Relaxed structures from a DFT study of these cases:
- tetrakis(tert-butoxo)hafnium adsorbed on a full inhibitor layer of 3-hexyne (bound by hexyne → C6H9* + ½ H2; 2.7 per nm²) on bare Cu(111)
- the reaction Hf(OtBu)4 → C16H35HfO4* + H* (by C-H scission; Hf(OtBu)4 = tetrakis(tert-butoxo)hafnium) at a full inhibitor layer of 3-hexyne (bound by hexyne → C6H9* + ½ H2; 2.7 per nm²) on bare Cu(111)
- the reaction Hf(OtBu)4 → Hf(OtBu)3* + OtBu* (Hf(OtBu)4 = tetrakis(tert-butoxo)hafnium) at a full inhibitor layer of 3-hexyne (bound by hexyne → C6H9* + ½ H2; 2.7 per nm²) on bare Cu(111)
- tetrakis(tert-butoxo)hafnium adsorbed on a full inhibitor layer of 3-hexyne (bound by hexyne → C6H9* + ½ H2; 2.7 per nm²), less one molecule per cell, on bare Cu(111)
- the reaction Hf(OtBu)4 → C16H35HfO4* + H* (by C-H scission; Hf(OtBu)4 = tetrakis(tert-butoxo)hafnium) at a full inhibitor layer of 3-hexyne (bound by hexyne → C6H9* + ½ H2; 2.7 per nm²), less one molecule per cell, on bare Cu(111)
- the reaction Hf(OtBu)4 → Hf(OtBu)3* + OtBu* (Hf(OtBu)4 = tetrakis(tert-butoxo)hafnium) at a full inhibitor layer of 3-hexyne (bound by hexyne → C6H9* + ½ H2; 2.7 per nm²), less one molecule per cell, on bare Cu(111)

They can include metastable forms and reference structures, such as a clean host or a free molecule. Learned potentials proposed many of the starting structures, and made any amorphous part.

A slab (C40Cu108H72HfO4), relaxed in r2SCAN+rVV10 with the first 54 atoms held:
225
Lattice="13.0813 0 0 -6.5407 11.3288 0 0 0 30" pbc="T T F"
Cu 2.907 0 6
Cu 7.267 0 6
Cu 11.628 0 6
Cu 0.727 1.259 6
Cu 5.087 1.259 6
Cu 9.448 1.259 6
Cu -1.454 2.518 6
Cu 2.907 2.518 6
Cu 7.267 2.518 6
Cu 0.727 3.776 6
Cu 5.087 3.776 6
Cu 9.448 3.776 6
Cu -1.454 5.035 6
Cu 2.907 5.035 6
Cu 7.267 5.035 6
Cu -3.634 6.294 6
Cu 0.727 6.294 6
Cu 5.087 6.294 6
Cu -1.454 7.553 6
Cu 2.907 7.553 6
Cu 7.267 7.553 6
Cu -3.634 8.811 6
Cu 0.727 8.811 6
Cu 5.087 8.811 6
Cu -5.814 10.07 6
Cu -1.453 10.07 6
Cu 2.907 10.07 6
Cu 1.454 0 8.056
Cu 5.814 0 8.056
Cu 10.174 0 8.056
Cu -0.727 1.259 8.056
Cu 3.634 1.259 8.056
Cu 7.994 1.259 8.056
Cu 1.454 2.518 8.056
Cu 5.814 2.518 8.056
Cu 10.174 2.518 8.056
Cu -0.727 3.776 8.056
Cu 3.634 3.776 8.056
Cu 7.994 3.776 8.056
Cu -2.907 5.035 8.056
Cu 1.454 5.035 8.056
Cu 5.814 5.035 8.056
Cu -0.727 6.294 8.056
Cu 3.634 6.294 8.056
Cu 7.994 6.294 8.056
Cu -2.907 7.553 8.056
Cu 1.454 7.553 8.056
Cu 5.814 7.553 8.056
Cu -5.087 8.811 8.056
Cu -0.727 8.811 8.056
Cu 3.634 8.811 8.056
Cu -2.907 10.07 8.056
Cu 1.454 10.07 8.056
Cu 5.814 10.07 8.056
Cu 2.151 1.222 10.133
Cu 6.525 1.244 10.131
Cu 10.893 1.233 10.125
Cu -0.002 2.511 10.104
Cu 4.365 2.495 10.088
Cu 8.737 2.485 10.111
Cu 2.164 3.749 10.07
Cu -2.165 3.763 10.122
Cu 6.542 3.79 10.092
Cu -0.011 5.021 10.137
Cu 4.324 5.035 10.117
Cu 8.695 5.028 10.089
Cu -2.18 6.259 10.089
Cu 2.166 6.279 10.075
Cu 6.516 6.294 10.097
Cu 0.006 7.527 10.094
Cu 4.371 7.541 10.116
Cu 8.711 7.542 10.081
Cu -2.176 8.813 10.071
Cu 2.182 8.817 10.063
Cu 6.533 8.778 10.123
Cu -4.347 10.072 10.091
Cu -0.015 10.087 10.105
Cu -2.17 11.326 10.099
Cu 6.522 11.308 10.088
Cu 8.695 0.014 10.162
Cu 4.385 10.055 10.159
Cu 2.901 2.495 12.084
Cu -1.451 2.57 12.139
Cu 7.274 2.563 12.085
Cu 5.067 3.769 12.086
Cu 9.42 3.814 12.078
Cu -3.598 6.279 12.105
Cu -1.455 7.552 12.062
Cu 2.885 7.561 12.067
Cu -3.621 8.773 12.095
Cu 0.743 8.818 12.064
Cu -5.75 10.042 12.072
Cu 2.896 10.038 12.103
Cu 0.698 1.201 12.184
Cu 5.075 1.352 12.216
Cu 0.749 3.686 12.169
Cu 2.824 5.004 12.151
Cu 7.231 5.074 12.181
Cu 4.973 6.203 12.21
Cu 0.739 6.395 12.196
Cu 7.382 7.537 12.181
Cu -1.494 9.968 12.163
Cu 5.121 11.214 12.24
Cu -3.597 11.316 12.194
Cu 7.257 0 12.269
Cu 9.464 1.245 12.277
Cu -1.459 5.052 12.263
Cu 5.1 8.764 12.255
C -0.694 1.345 13.705
C 11.041 1.306 13.738
C 0.07 5.025 13.719
C 1.416 5.021 13.655
C 6.575 6.357 13.666
C 5.632 7.348 13.715
C -2.204 11.3 13.666
C -0.849 11.328 13.678
C 9.809 1.301 14.379
C -1.152 5.051 14.376
C 5.193 8.462 14.407
C 0.332 11.147 14.377
H 0.194 9.005 14.543
H 9.568 3.432 14.564
H -1.393 7.186 14.568
H 4.125 8.585 14.569
H 7.372 0.709 14.741
H -1.539 4.089 14.706
H 3.275 4.772 14.711
H 9.477 0.334 14.753
H 3.166 2.144 14.787
H 7.952 5.118 14.758
H 2.527 7.191 14.798
H 0.772 2.346 14.872
H 5.681 4.035 14.912
C 2.244 5.061 14.93
H 7.133 9.232 14.932
H -3.923 10.983 14.925
C 3.635 0.044 15.015
H 0.81 0.617 15.027
C 0.126 1.47 14.985
H 8.129 2.527 15.004
C 9.222 2.515 15.05
C 7.052 5.705 14.957
H 1.75 9.662 15.044
H -2.78 6.251 15.123
C -1.688 6.267 15.084
C 0.671 9.848 15.052
C 6.1 9.27 15.288
H 5.782 10.312 15.317
C 3.619 1.48 15.531
C 2.219 6.453 15.546
H 1.848 4.322 15.638
C 5.998 4.819 15.609
H 7.341 6.508 15.646
H 4.637 1.832 15.711
H -2.369 10.73 15.724
H 5.117 5.403 15.884
H 1.216 6.725 15.884
H 9.511 2.551 16.11
H -1.311 6.327 16.114
H 0.341 9.852 16.099
C -0.661 1.574 16.286
H -1.22 2.511 16.342
H 6.078 8.889 16.319
H 11.705 0.755 16.396
H 2.899 6.518 16.398
H -3.441 8.658 16.359
H 3.053 1.566 16.462
H 6.392 4.342 16.51
H 8.372 0.057 17.018
H 8.163 7.945 17.027
H 2.688 8.991 16.984
H 0.024 1.541 17.137
H 0.186 4.905 17.105
C -3.872 8.173 17.238
H -3.34 7.234 17.41
H -4.068 10.904 17.373
H -2.228 4.956 17.741
C 3.003 9.11 18.021
H 4.042 9.45 18.033
C 8.685 0.14 18.06
H 9.699 0.548 18.083
C 0.481 4.754 18.144
H -5.546 10.225 18.072
C -4.479 10.392 18.242
H 0.603 3.682 18.313
H 1.442 5.246 18.304
H 2.95 8.133 18.508
C -3.755 9.069 18.465
H 8.015 0.839 18.565
O -2.378 9.345 18.69
O 0.765 9.621 18.693
C 2.098 10.104 18.743
C -1.942 4.734 18.771
H -1.928 3.649 18.898
O -0.636 6.734 18.877
C -0.572 5.331 19.083
H -4.36 11.039 19.115
H -2.7 5.151 19.438
Hf -0.729 8.594 19.379
H 7.702 8.12 19.552
C -4.322 8.358 19.691
H -3.783 7.423 19.867
C 2.512 10.234 20.206
H 3.544 10.582 20.291
C -0.196 5.074 20.538
H -4.222 8.989 20.575
H -0.149 4.003 20.748
H 2.431 9.267 20.708
H 1.86 10.944 20.718
H 0.778 5.515 20.76
H -0.935 5.528 21.2
O -0.731 8.679 21.292
H -2.741 10.013 22.375
H -0.424 11.035 22.422
H -2.947 8.278 22.672
C -0.892 8.941 22.674
H 0.972 10.023 22.83
C -2.374 9.163 22.954
C -0.088 10.189 23.026
H -0.958 6.848 23.21
H 0.67 7.543 23.19
C -0.372 7.736 23.451
H -2.544 9.365 24.013
H -0.212 10.443 24.08
H -0.436 7.911 24.526

A slab (C40Cu108H72HfO4), relaxed in r2SCAN+rVV10 with the first 54 atoms held:
225
Lattice="13.0813 0 0 -6.5407 11.3288 0 0 0 30" pbc="T T F"
Cu 2.907 0 6
Cu 7.267 0 6
Cu 11.628 0 6
Cu 0.727 1.259 6
Cu 5.087 1.259 6
Cu 9.448 1.259 6
Cu -1.454 2.518 6
Cu 2.907 2.518 6
Cu 7.267 2.518 6
Cu 0.727 3.776 6
Cu 5.087 3.776 6
Cu 9.448 3.776 6
Cu -1.454 5.035 6
Cu 2.907 5.035 6
Cu 7.267 5.035 6
Cu -3.634 6.294 6
Cu 0.727 6.294 6
Cu 5.087 6.294 6
Cu -1.454 7.553 6
Cu 2.907 7.553 6
Cu 7.267 7.553 6
Cu -3.634 8.811 6
Cu 0.727 8.811 6
Cu 5.087 8.811 6
Cu -5.814 10.07 6
Cu -1.453 10.07 6
Cu 2.907 10.07 6
Cu 1.454 0 8.056
Cu 5.814 0 8.056
Cu 10.174 0 8.056
Cu -0.727 1.259 8.056
Cu 3.634 1.259 8.056
Cu 7.994 1.259 8.056
Cu 1.454 2.518 8.056
Cu 5.814 2.518 8.056
Cu 10.174 2.518 8.056
Cu -0.727 3.776 8.056
Cu 3.634 3.776 8.056
Cu 7.994 3.776 8.056
Cu -2.907 5.035 8.056
Cu 1.454 5.035 8.056
Cu 5.814 5.035 8.056
Cu -0.727 6.294 8.056
Cu 3.634 6.294 8.056
Cu 7.994 6.294 8.056
Cu -2.907 7.553 8.056
Cu 1.454 7.553 8.056
Cu 5.814 7.553 8.056
Cu -5.087 8.811 8.056
Cu -0.727 8.811 8.056
Cu 3.634 8.811 8.056
Cu -2.907 10.07 8.056
Cu 1.454 10.07 8.056
Cu 5.814 10.07 8.056
Cu 8.733 0.003 10.092
Cu 2.138 1.234 10.123
Cu 10.895 1.237 10.121
Cu 6.533 1.265 10.091
Cu -0.002 2.514 10.107
Cu 4.36 2.493 10.08
Cu 8.751 2.497 10.098
Cu 2.177 3.717 10.116
Cu -2.162 3.774 10.118
Cu 6.544 3.791 10.101
Cu -0.004 5.022 10.135
Cu 4.321 5.027 10.121
Cu 8.695 5.039 10.092
Cu -2.176 6.276 10.101
Cu 2.162 6.271 10.073
Cu 6.514 6.291 10.105
Cu 0.001 7.533 10.108
Cu 4.356 7.528 10.118
Cu 8.707 7.543 10.084
Cu -2.175 8.83 10.091
Cu 2.168 8.808 10.064
Cu 6.525 8.765 10.112
Cu -4.355 10.077 10.103
Cu -0.027 10.08 10.099
Cu -2.195 11.323 10.139
Cu 6.516 11.301 10.086
Cu 4.379 10.045 10.155
Cu 7.299 0.022 12.085
Cu -1.476 2.572 12.135
Cu 7.31 2.571 12.085
Cu 5.068 3.757 12.078
Cu 9.423 3.838 12.075
Cu -3.596 6.298 12.113
Cu -1.459 7.6 12.087
Cu 2.866 7.556 12.073
Cu -3.635 8.796 12.091
Cu 0.725 8.848 12.106
Cu 2.869 10.026 12.094
Cu 7.267 10.013 12.072
Cu 0.602 1.198 12.18
Cu 5.22 1.321 12.175
Cu 9.429 1.252 12.235
Cu 2.937 2.409 12.18
Cu 0.752 3.667 12.189
Cu 2.814 4.994 12.16
Cu -1.454 5.064 12.245
Cu 7.231 5.076 12.204
Cu 4.966 6.191 12.214
Cu 0.732 6.403 12.184
Cu 7.37 7.527 12.195
Cu 5.079 8.745 12.236
Cu -1.468 10.058 12.242
Cu 5.067 11.202 12.24
Cu -3.77 11.298 12.218
C 3.701 1.155 13.645
C 4.642 0.151 13.671
C 12.245 1.343 13.711
C 0.051 4.903 13.717
C 1.392 5.067 13.657
C 6.535 6.336 13.694
C 5.637 7.362 13.712
C 10.908 1.19 13.752
C 9.651 1.194 14.343
C -1.169 4.979 14.368
C 5.173 8.48 14.382
C -1.489 10.407 14.433
H -0.428 10.184 14.523
H 9.229 0.223 14.59
H 9.366 3.32 14.619
H -1.665 4.042 14.609
H 4.104 8.579 14.554
H 3.26 4.95 14.718
H -1.152 7.095 14.673
H 2.665 2.633 14.819
H 5.107 3.229 14.823
H 7.236 4.637 14.811
H 2.345 7.318 14.826
H 0.565 2.403 14.894
C 2.21 5.166 14.936
H 7.114 9.238 14.911
H 0.753 0.676 14.974
C -0.001 1.469 14.978
C 3.434 1.874 14.958
C 6.981 5.684 14.996
H -2.702 6.331 15.048
H 7.979 2.328 15.074
C 9.071 2.372 15.08
C -1.617 6.207 15.11
H -3.461 9.875 15.078
C 6.071 9.332 15.227
H 5.784 10.379 15.158
H 7.924 6.172 15.278
C -2.423 9.751 15.402
C 4.685 2.516 15.541
H -2.221 8.685 15.505
H 1.866 4.407 15.649
C 2.094 6.548 15.562
H 3.03 1.14 15.67
H 5.45 1.765 15.747
H 5.022 5.34 15.847
H 1.819 9.595 15.835
H 1.08 6.749 15.916
H 9.406 2.38 16.127
C 5.975 5.78 16.138
H -1.34 6.165 16.173
C -0.779 1.471 16.288
H 6.003 9.042 16.285
H 11.63 0.614 16.365
H 11.699 2.375 16.383
H 2.778 6.641 16.409
H 5.785 6.815 16.42
H -2.315 10.192 16.401
H 6.655 0.004 16.476
H 4.46 3.047 16.469
H 3.087 10.557 16.624
H -4.197 8.112 16.69
C 2.333 9.781 16.783
H 6.342 5.244 17.017
H -0.089 1.436 17.134
H 0.11 4.537 17.052
H 2.839 8.863 17.083
H 7.852 0.989 17.332
C 7.154 0.156 17.434
H -4.481 10.477 17.447
H -2.346 4.459 17.522
H 7.551 7.526 17.696
C -4.462 7.748 17.684
H -3.914 6.821 17.871
C 1.336 10.21 17.854
O 0.372 9.181 18.004
C 0.344 4.45 18.115
H 6.399 0.425 18.178
H 0.541 3.4 18.338
H 1.249 5.027 18.316
C -4.779 10.124 18.437
H 7.214 10.03 18.454
C -2.119 4.287 18.577
H 11.03 3.21 18.746
O -0.955 6.363 18.686
C -4.111 8.787 18.744
O -2.705 8.98 18.741
C -0.812 4.98 18.957
Hf -0.948 8.253 19.074
H 2.822 11.183 19.104
H 10.139 4.683 19.176
C 2.051 10.414 19.188
H -4.48 10.87 19.177
H 2.52 9.481 19.509
H 1.337 10.721 19.956
C -4.524 8.29 20.128
H 7.478 8.135 20.188
H -4.028 7.34 20.348
C -0.526 4.801 20.444
H -0.419 3.744 20.697
H 0.395 5.32 20.717
O -0.548 8.503 20.928
H -4.234 9.017 20.89
H -1.343 5.22 21.035
H -0.569 11.024 21.736
H -2.193 10.33 21.864
H 1.451 9.613 22.245
C -0.598 8.932 22.276
C -1.195 10.336 22.308
H -2.48 7.934 22.629
H 1.251 7.932 22.761
C 0.824 8.934 22.825
H -1.053 6.95 22.999
C -1.475 7.955 23.053
H -1.27 10.708 23.332
H 0.838 9.252 23.869
H -1.547 8.245 24.103

A slab (C24Cu108H36), relaxed in r2SCAN+rVV10 with the first 54 atoms held:
168
Lattice="13.0813 0 0 -6.5407 11.3288 0 0 0 25" pbc="T T F"
Cu 2.907 0 6
Cu 7.267 0 6
Cu 11.628 0 6
Cu 0.727 1.259 6
Cu 5.087 1.259 6
Cu 9.448 1.259 6
Cu -1.454 2.518 6
Cu 2.907 2.518 6
Cu 7.267 2.518 6
Cu 0.727 3.776 6
Cu 5.087 3.776 6
Cu 9.448 3.776 6
Cu -1.454 5.035 6
Cu 2.907 5.035 6
Cu 7.267 5.035 6
Cu -3.634 6.294 6
Cu 0.727 6.294 6
Cu 5.087 6.294 6
Cu -1.454 7.553 6
Cu 2.907 7.553 6
Cu 7.267 7.553 6
Cu -3.634 8.811 6
Cu 0.727 8.811 6
Cu 5.087 8.811 6
Cu -5.814 10.07 6
Cu -1.453 10.07 6
Cu 2.907 10.07 6
Cu 1.454 0 8.056
Cu 5.814 0 8.056
Cu 10.174 0 8.056
Cu -0.727 1.259 8.056
Cu 3.634 1.259 8.056
Cu 7.994 1.259 8.056
Cu 1.454 2.518 8.056
Cu 5.814 2.518 8.056
Cu 10.174 2.518 8.056
Cu -0.727 3.776 8.056
Cu 3.634 3.776 8.056
Cu 7.994 3.776 8.056
Cu -2.907 5.035 8.056
Cu 1.454 5.035 8.056
Cu 5.814 5.035 8.056
Cu -0.727 6.294 8.056
Cu 3.634 6.294 8.056
Cu 7.994 6.294 8.056
Cu -2.907 7.553 8.056
Cu 1.454 7.553 8.056
Cu 5.814 7.553 8.056
Cu -5.087 8.811 8.056
Cu -0.727 8.811 8.056
Cu 3.634 8.811 8.056
Cu -2.907 10.07 8.056
Cu 1.454 10.07 8.056
Cu 5.814 10.07 8.056
Cu 8.732 0.003 10.092
Cu 2.139 1.237 10.123
Cu 10.895 1.237 10.122
Cu 6.531 1.264 10.096
Cu -0.001 2.516 10.104
Cu 4.362 2.493 10.081
Cu 8.753 2.494 10.101
Cu 2.179 3.721 10.118
Cu -2.163 3.775 10.118
Cu 6.544 3.789 10.099
Cu -0.005 5.025 10.134
Cu 4.322 5.028 10.126
Cu 8.698 5.036 10.092
Cu -2.175 6.276 10.101
Cu 2.163 6.272 10.071
Cu 6.514 6.289 10.103
Cu 0 7.535 10.105
Cu 4.357 7.526 10.119
Cu 8.709 7.542 10.084
Cu -2.175 8.831 10.09
Cu 2.167 8.807 10.063
Cu 6.525 8.764 10.109
Cu -4.353 10.078 10.101
Cu -0.03 10.082 10.1
Cu -2.195 11.325 10.141
Cu 6.516 11.302 10.084
Cu 4.38 10.045 10.153
Cu 7.296 0.018 12.087
Cu -1.473 2.568 12.132
Cu 7.311 2.567 12.086
Cu 5.069 3.756 12.079
Cu 9.424 3.831 12.078
Cu -3.593 6.295 12.114
Cu -1.461 7.603 12.09
Cu 2.867 7.559 12.07
Cu -3.635 8.796 12.089
Cu 0.719 8.852 12.103
Cu 2.872 10.024 12.089
Cu 7.268 10.014 12.065
Cu 0.605 1.2 12.175
Cu 9.431 1.241 12.245
Cu 5.22 1.316 12.192
Cu 2.936 2.421 12.177
Cu 0.753 3.674 12.185
Cu 2.814 5.005 12.172
Cu -1.457 5.07 12.247
Cu 7.235 5.071 12.193
Cu 4.974 6.193 12.222
Cu 0.733 6.409 12.172
Cu 7.371 7.527 12.186
Cu 5.081 8.743 12.239
Cu 5.073 11.202 12.234
Cu -3.772 11.303 12.216
Cu -1.48 10.065 12.253
C 3.691 1.203 13.649
C 4.568 0.147 13.684
C 12.236 1.354 13.713
C 0.047 4.864 13.703
C 1.38 5.11 13.664
C 6.55 6.329 13.691
C 5.67 7.364 13.725
C 10.908 1.154 13.772
C 9.654 1.103 14.359
C -1.168 4.926 14.366
C 5.203 8.49 14.379
C -1.612 10.381 14.443
H -1.685 3.988 14.549
H 9.274 0.11 14.594
H 4.137 8.571 14.569
H -0.559 10.15 14.586
H 9.335 3.211 14.71
H 2.375 7.395 14.688
H 0.599 2.421 14.833
H 2.709 2.72 14.822
H 5.176 3.208 14.848
H 7.209 4.6 14.782
H 3.213 4.994 14.795
H -1.122 7.017 14.837
H 7.13 9.325 14.833
H 0.74 0.696 14.986
C 0.008 1.51 14.964
C 3.442 1.927 14.965
H 7.931 2.196 15.038
C 2.165 5.262 14.962
C 7.026 5.661 14.975
H -3.626 9.925 15.02
C 9.02 2.244 15.111
C -1.58 6.099 15.212
H 8.013 6.091 15.195
H -2.665 6.23 15.194
C 6.1 9.371 15.197
H 5.764 10.405 15.153
C -2.606 9.71 15.348
H -2.478 8.628 15.366
C 2.086 6.695 15.479
C 4.718 2.511 15.559
H 3.001 1.208 15.669
H 1.764 4.573 15.716
H 5.446 1.724 15.769
H 1.07 6.951 15.781
H 5.094 5.474 15.933
H 9.292 2.203 16.174
C 6.1 5.822 16.173
C -0.752 1.589 16.282
H -1.392 2.473 16.31
H -1.271 5.959 16.256
H 2.753 6.837 16.333
H 6.092 9.066 16.253
H 11.695 0.715 16.444
H -2.49 10.075 16.377
H 4.509 3.049 16.486
H 6.025 6.863 16.486
H 6.467 5.237 17.019
H -0.049 1.656 17.116

A slab (C24Cu108H36), relaxed in r2SCAN+rVV10 with the first 54 atoms held:
168
Lattice="13.0813 0 0 -6.5407 11.3288 0 0 0 25" pbc="T T F"
Cu 2.907 0 6
Cu 7.267 0 6
Cu 11.628 0 6
Cu 0.727 1.259 6
Cu 5.087 1.259 6
Cu 9.448 1.259 6
Cu -1.454 2.518 6
Cu 2.907 2.518 6
Cu 7.267 2.518 6
Cu 0.727 3.776 6
Cu 5.087 3.776 6
Cu 9.448 3.776 6
Cu -1.454 5.035 6
Cu 2.907 5.035 6
Cu 7.267 5.035 6
Cu -3.634 6.294 6
Cu 0.727 6.294 6
Cu 5.087 6.294 6
Cu -1.454 7.553 6
Cu 2.907 7.553 6
Cu 7.267 7.553 6
Cu -3.634 8.811 6
Cu 0.727 8.811 6
Cu 5.087 8.811 6
Cu -5.814 10.07 6
Cu -1.453 10.07 6
Cu 2.907 10.07 6
Cu 1.454 0 8.056
Cu 5.814 0 8.056
Cu 10.174 0 8.056
Cu -0.727 1.259 8.056
Cu 3.634 1.259 8.056
Cu 7.994 1.259 8.056
Cu 1.454 2.518 8.056
Cu 5.814 2.518 8.056
Cu 10.174 2.518 8.056
Cu -0.727 3.776 8.056
Cu 3.634 3.776 8.056
Cu 7.994 3.776 8.056
Cu -2.907 5.035 8.056
Cu 1.454 5.035 8.056
Cu 5.814 5.035 8.056
Cu -0.727 6.294 8.056
Cu 3.634 6.294 8.056
Cu 7.994 6.294 8.056
Cu -2.907 7.553 8.056
Cu 1.454 7.553 8.056
Cu 5.814 7.553 8.056
Cu -5.087 8.811 8.056
Cu -0.727 8.811 8.056
Cu 3.634 8.811 8.056
Cu -2.907 10.07 8.056
Cu 1.454 10.07 8.056
Cu 5.814 10.07 8.056
Cu 2.151 1.223 10.134
Cu 6.522 1.239 10.133
Cu 10.897 1.237 10.127
Cu 0 2.514 10.111
Cu 4.361 2.492 10.094
Cu 8.737 2.485 10.109
Cu -2.16 3.77 10.142
Cu 2.166 3.751 10.068
Cu 6.538 3.785 10.089
Cu -0.016 5.017 10.147
Cu 4.323 5.029 10.117
Cu 8.694 5.024 10.088
Cu -2.184 6.26 10.085
Cu 2.169 6.277 10.082
Cu 6.51 6.291 10.094
Cu 0.007 7.534 10.078
Cu 4.377 7.543 10.112
Cu 8.709 7.54 10.08
Cu -2.177 8.812 10.066
Cu 2.184 8.814 10.063
Cu 6.537 8.777 10.116
Cu -4.347 10.073 10.086
Cu -0.014 10.088 10.103
Cu -2.17 11.325 10.097
Cu 6.522 11.311 10.088
Cu 8.696 0.013 10.163
Cu 4.387 10.053 10.161
Cu -1.454 7.558 12.045
Cu 2.904 2.486 12.094
Cu 7.273 2.553 12.08
Cu 5.06 3.761 12.09
Cu 9.423 3.811 12.081
Cu -3.615 6.282 12.103
Cu 2.895 7.56 12.068
Cu -3.623 8.769 12.089
Cu 0.749 8.829 12.059
Cu -5.752 10.04 12.064
Cu 2.901 10.032 12.105
Cu 0.695 1.208 12.187
Cu 5.072 1.343 12.235
Cu -1.441 2.594 12.166
Cu 0.776 3.692 12.176
Cu 2.812 4.99 12.169
Cu 7.227 5.06 12.169
Cu 4.955 6.193 12.213
Cu 0.745 6.404 12.155
Cu 7.374 7.528 12.175
Cu -1.495 9.966 12.155
Cu 5.123 11.208 12.234
Cu -3.599 11.313 12.189
Cu 9.467 1.242 12.263
Cu -1.481 5.075 12.302
Cu 5.115 8.751 12.258
Cu 0.715 11.326 12.279
C 5.682 0.008 13.697
C -0.701 1.329 13.704
C 11.034 1.288 13.731
C 1.23 4.957 13.685
C -0.023 5.512 13.739
C 6.574 6.288 13.653
C 5.67 7.32 13.7
C -2.211 11.246 13.669
C 9.798 1.28 14.363
H -1.703 6.62 14.407
C 5.36 8.458 14.422
C 0.324 11.158 14.393
H 9.586 3.406 14.541
C -1.151 5.687 14.499
H 4.32 8.69 14.635
H 9.459 0.313 14.727
H 7.375 0.723 14.729
H 3.113 4.622 14.684
H 0.15 9.024 14.655
H 5.734 3.904 14.811
H 7.954 5.099 14.794
H 2.647 7.09 14.787
H 0.942 0.745 14.934
H 3.121 2.018 14.937
H 8.116 2.524 14.943
C 2.117 5.007 14.921
H 7.41 8.857 14.911
H -3.959 10.863 14.869
C 0.105 1.444 14.993
H 0.573 2.435 14.981
C 9.207 2.497 15.016
C 7.018 5.64 14.958
C -2.941 11.238 15.006
H 1.734 9.67 15.085
C 0.661 9.879 15.109
H 6.342 10.248 15.09
C 6.411 9.171 15.224
H -1.23 3.784 15.484
C 5.971 4.693 15.534
C 2.229 6.401 15.528
C 3.579 1.302 15.627
H 1.688 4.314 15.661
C -1.462 4.828 15.687
H 7.228 6.439 15.68
H -2.428 10.535 15.674
H 4.596 1.646 15.833
H 5.047 5.231 15.757
H 1.249 6.785 15.821
H -2.512 4.901 15.973
H 9.469 2.533 16.082
H 0.359 9.94 16.163
H 11.896 0.28 16.309
C -0.661 1.237 16.295
H 6.298 8.961 16.295
H 2.879 6.4 16.406
H 11.675 2.015 16.457
H 6.33 4.226 16.454
H 3.013 1.31 16.561
H -0.86 5.14 16.552
H 0.031 1.254 17.14
